Relaxed structures from a DFT study of these cases:
- a (111) superlattice of perovskite SrTiO3 and SrZrO3; 2 and 2 cation planes in turn, stress-free
- perovskite SrZrO3; stress-free

They can include metastable forms, forms that only their symmetry keeps from distorting, and reference structures, such as a clean host or a free molecule. Many lattices were held, and may come from another functional. Learned potentials proposed many of the starting structures, and made any amorphous part.

A crystal, started in the perovskite structure (Sr2TiZrO6), loosely relaxed in PBEsol with the lattice free:
{"group": "P2_1", "cell": {"a": 9.762, "b": 5.645, "c": 9.8, "beta": 109.29}, "sites": [["O", "2a", 0.001, 0.7612, 0.479], ["O", "2a", 0.0027, 0.4433, 0.2636], ["O", "2a", 0.0373, 0.2183, 0.9951], ["O", "2a", 0.2292, 0.7822, 0.2585], ["O", "2a", 0.2386, 0.5752, 0.9879], ["O", "2a", 0.2424, 0.2172, 0.7669], ["O", "2a", 0.2481, 0.7347, 0.712], ["O", "2a", 0.2503, 0.0468, 0.4983], ["O", "2a", 0.2831, 0.2665, 0.2538], ["O", "2a", 0.4781, 0.7297, 0.5016], ["O", "2a", 0.4942, 0.9421, 0.2546], ["O", "2a", 0.4945, 0.2855, 0.0352], ["Sr", "2a", 0.003, 0.4974, 0.7426], ["Sr", "2a", 0.244, 0.4999, 0.4913], ["Sr", "2a", 0.2647, 0.0088, 0.0125], ["Sr", "2a", 0.4843, 0.9951, 0.7251], ["Ti", "2a", 0.1223, 0.9984, 0.6216], ["Ti", "2a", 0.3751, 0, 0.3774], ["Zr", "2a", 0.1255, 0.5011, 0.127], ["Zr", "2a", 0.3723, 0.5031, 0.8695]]}

A crystal, started in the perovskite structure (24 O, 8 Sr, 4 Ti and 4 Zr atoms), loosely relaxed in PBEsol with the lattice free:
40
Lattice="3.9679 -3.9987 0.0171 4.0097 4.0063 8.0036 -3.9645 -4.0287 7.9923" pbc="T T T"
Ti 2.002 -2.003 2.038
O 1.814 -0.045 2.021
O 2.258 -3.933 2.094
O 0.088 -2.238 2.292
O 5.656 -2.089 3.943
Sr 3.897 -0.119 3.952
Sr 0.007 -0.026 4.01
Sr 0.097 -3.949 4.128
O 2.19 -2.025 4.055
O 0.006 -1.842 5.809
O 5.618 0.011 5.926
O 1.816 -4.059 6.026
Ti -1.964 -2.018 6.026
Ti 1.99 -2.042 6.011
O 2.21 -0.103 6.05
Zr 1.992 1.982 5.975
O -1.708 -3.948 6.081
O 0.09 -6.252 6.297
O 3.898 -2.269 6.273
O 1.69 -2.104 7.93
Sr -0.069 -0.134 7.939
Sr 0.008 -4.039 8.015
O -1.776 -2.04 8.043
Sr 4.003 0.039 7.963
O 2.422 2.085 7.987
Sr -3.869 -3.964 8.115
O 5.761 1.968 8.104
O 4.001 -1.721 9.657
O 0.007 -5.855 9.813
O 1.652 -0.004 9.914
Ti -1.976 -2.057 9.999
Zr 1.994 -2.031 9.98
Zr 6.01 -1.981 10.027
O 2.212 -4.116 10.054
O -0.068 -2.284 10.26
Sr 4.005 -3.975 11.968
O 2.424 -1.929 11.992
O 5.763 -2.046 12.109
O 0.034 -1.736 13.644
Zr 2.044 -1.996 14.014

A crystal, started in the perovskite structure (Sr2TiZrO6), relaxed in PBEsol with the lattice free:
{"group": "Pc", "cell": {"a": 9.798, "b": 5.648, "c": 9.754, "beta": 109.26}, "sites": [["O", "2a", 0.0188, 0.0303, 0.2399], ["O", "2a", 0.2121, 0.4657, 0.5076], ["O", "2a", 0.2442, 0.0282, 0.0353], ["O", "2a", 0.2897, 0.2649, 0.7939], ["O", "2a", 0.4796, 0.2446, 0.4699], ["O", "2a", 0.5098, 0.4658, 0.2279], ["O", "2a", 0.5346, 0.0172, 0.7526], ["O", "2a", 0.73, 0.4863, 0.9987], ["O", "2a", 0.7471, 0.0222, 0.5207], ["O", "2a", 0.7713, 0.2558, 0.2656], ["O", "2a", 0.9609, 0.2385, 0.9714], ["O", "2a", 0.9966, 0.4866, 0.7178], ["Sr", "2a", 0.2471, 0.2694, 0.2508], ["Sr", "2a", 0.5188, 0.2298, 0.0089], ["Sr", "2a", 0.7471, 0.2699, 0.7454], ["Sr", "2a", 0.9842, 0.235, 0.4954], ["Ti", "2a", 0.6267, 0.2499, 0.3755], ["Ti", "2a", 0.8725, 0.2493, 0.1228], ["Zr", "2a", 0.1209, 0.2505, 0.8755], ["Zr", "2a", 0.3776, 0.2502, 0.629]]}

A crystal, started in the perovskite structure (Sr2TiZrO6), relaxed in r2SCAN+rVV10 with the lattice free:
{"group": "Pc", "cell": {"a": 9.821, "b": 5.655, "c": 9.777, "beta": 109.21}, "sites": [["O", "2a", 0.0167, 0.0283, 0.2396], ["O", "2a", 0.2142, 0.4682, 0.5079], ["O", "2a", 0.2437, 0.0258, 0.0333], ["O", "2a", 0.288, 0.2621, 0.7922], ["O", "2a", 0.4812, 0.2462, 0.4714], ["O", "2a", 0.5103, 0.4678, 0.2301], ["O", "2a", 0.5328, 0.0148, 0.7528], ["O", "2a", 0.7314, 0.4877, 0.9995], ["O", "2a", 0.7469, 0.0199, 0.5194], ["O", "2a", 0.7701, 0.2544, 0.2654], ["O", "2a", 0.9619, 0.2405, 0.973], ["O", "2a", 0.9965, 0.4889, 0.7195], ["Sr", "2a", 0.2478, 0.2661, 0.2512], ["Sr", "2a", 0.5181, 0.2333, 0.0079], ["Sr", "2a", 0.7475, 0.2662, 0.7454], ["Sr", "2a", 0.9846, 0.2378, 0.4951], ["Ti", "2a", 0.6273, 0.2496, 0.3749], ["Ti", "2a", 0.8722, 0.2495, 0.1221], ["Zr", "2a", 0.1207, 0.2505, 0.8752], ["Zr", "2a", 0.3779, 0.2502, 0.6287]]}

A crystal, started in the perovskite structure (Sr2TiZrO6), relaxed in LDA with the lattice free:
{"group": "Pc", "cell": {"a": 9.712, "b": 5.598, "c": 9.665, "beta": 109.23}, "sites": [["O", "2a", 0.02, 0.0321, 0.2398], ["O", "2a", 0.2101, 0.4647, 0.5082], ["O", "2a", 0.2436, 0.029, 0.037], ["O", "2a", 0.2916, 0.2665, 0.796], ["O", "2a", 0.4789, 0.2442, 0.4691], ["O", "2a", 0.5098, 0.4637, 0.2268], ["O", "2a", 0.536, 0.019, 0.7532], ["O", "2a", 0.7294, 0.4848, 0.9988], ["O", "2a", 0.7474, 0.0237, 0.5222], ["O", "2a", 0.7716, 0.256, 0.2666], ["O", "2a", 0.9591, 0.2371, 0.97], ["O", "2a", 0.9964, 0.4855, 0.7165], ["Sr", "2a", 0.2472, 0.2711, 0.2509], ["Sr", "2a", 0.5193, 0.2279, 0.009], ["Sr", "2a", 0.7469, 0.2723, 0.7445], ["Sr", "2a", 0.9845, 0.2331, 0.4952], ["Ti", "2a", 0.6274, 0.2496, 0.375], ["Ti", "2a", 0.8722, 0.2493, 0.122], ["Zr", "2a", 0.1209, 0.2502, 0.8751], ["Zr", "2a", 0.3777, 0.2506, 0.6288]]}
